Relaxed structures: CaFI on SnS

In the stack, the two sheets are strained by up to about 3% to share a cell.

The stack (Ca24F24I24S22Sn22), relaxed in r2SCAN+rVV10:
116
Lattice="8.9798 0 0 -1.9309 21.1816 0 0 0 26.492" pbc="T T F"
Sn 2.663 0.76 6.999
Sn 8.217 2.692 7.017
Sn 4.768 4.614 7.015
Sn 1.33 6.537 7.024
Sn 6.866 8.455 7.001
Sn 3.427 10.387 7.014
Sn -0.011 12.318 7.001
Sn 5.523 14.249 7.017
Sn 2.084 16.164 7.02
Sn -1.367 18.083 7.013
Sn 4.186 20.013 7.011
S 0.092 0.199 7.408
S 5.64 2.129 7.394
S 2.197 4.056 7.43
S 7.735 5.978 7.426
S 4.288 7.9 7.403
S 0.854 9.831 7.405
S 6.39 11.758 7.374
S 2.953 13.683 7.432
S -0.492 15.604 7.416
S 5.046 17.53 7.434
S 1.604 19.456 7.375
S 2.864 1.162 9.537
S 7.051 8.851 9.535
S 0.181 12.717 9.541
S 8.409 3.099 9.564
S 4.961 5.017 9.557
S 1.521 6.937 9.57
S 3.619 10.791 9.559
S 5.716 14.647 9.565
S 2.282 16.574 9.562
S -1.17 18.486 9.554
S 4.381 20.405 9.551
Sn 5.446 1.711 9.926
Sn 4.102 7.516 9.946
Sn 0.642 9.43 9.941
Sn 6.214 11.354 9.912
Sn 1.41 19.074 9.915
Sn 6.96 20.982 9.946
Sn 2.008 3.648 9.968
Sn 7.53 5.581 9.966
Sn 2.751 13.271 9.967
Sn -0.681 15.208 9.956
Sn 4.853 17.133 9.978
I 2.103 1.048 13.621
I 0.279 4.584 13.646
I 7.444 8.119 13.622
I 0.221 13.402 13.63
I 3.809 15.179 13.634
I 7.387 16.947 13.637
I 5.554 20.467 13.642
I 5.686 2.838 13.673
I 3.854 6.329 13.654
I 2.065 9.878 13.655
I 5.605 11.648 13.686
I 2 18.689 13.684
Ca 4.8 0.172 15.31
Ca 8.383 1.936 15.305
Ca 2.98 3.699 15.308
Ca 6.565 5.468 15.309
Ca 1.162 7.23 15.305
Ca 4.743 8.993 15.31
Ca -0.653 10.758 15.307
Ca 2.925 12.528 15.31
Ca 6.506 14.297 15.306
Ca 1.107 16.052 15.306
Ca 4.691 17.817 15.308
Ca -0.713 19.588 15.307
F 0.311 0.171 16.572
F 6.593 1.052 16.571
F 3.89 1.934 16.574
F 1.193 2.816 16.571
F 7.476 3.701 16.577
F 4.771 4.585 16.579
F 2.072 5.465 16.575
F 8.354 6.35 16.57
F 5.655 7.232 16.571
F 2.954 8.111 16.574
F 0.255 8.995 16.572
F 6.537 9.876 16.572
F 3.835 10.76 16.583
F 1.135 11.644 16.57
F 7.418 12.527 16.572
F 4.716 13.413 16.575
F 2.016 14.291 16.571
F -0.682 15.174 16.57
F 5.599 16.057 16.576
F 2.9 16.934 16.576
F 0.196 17.821 16.574
F 6.479 18.705 16.572
F 3.781 19.588 16.577
F 1.078 20.471 16.571
Ca 2.1 1.053 17.842
Ca 5.682 2.819 17.838
Ca 0.283 4.583 17.841
Ca 3.862 6.348 17.841
Ca 7.444 8.113 17.841
Ca 2.045 9.878 17.84
Ca 5.625 11.644 17.838
Ca 0.226 13.408 17.841
Ca 3.806 15.174 17.842
Ca 7.388 16.94 17.841
Ca 1.989 18.703 17.837
Ca 5.568 20.469 17.841
I 4.799 0.169 19.496
I 8.38 1.935 19.497
I 2.98 3.699 19.497
I 6.562 5.465 19.497
I 1.162 7.23 19.497
I 4.743 8.995 19.497
I -0.656 10.76 19.496
I 2.924 12.526 19.497
I 6.505 14.291 19.497
I 1.106 16.055 19.496
I 4.687 17.821 19.497
I -0.712 19.586 19.496
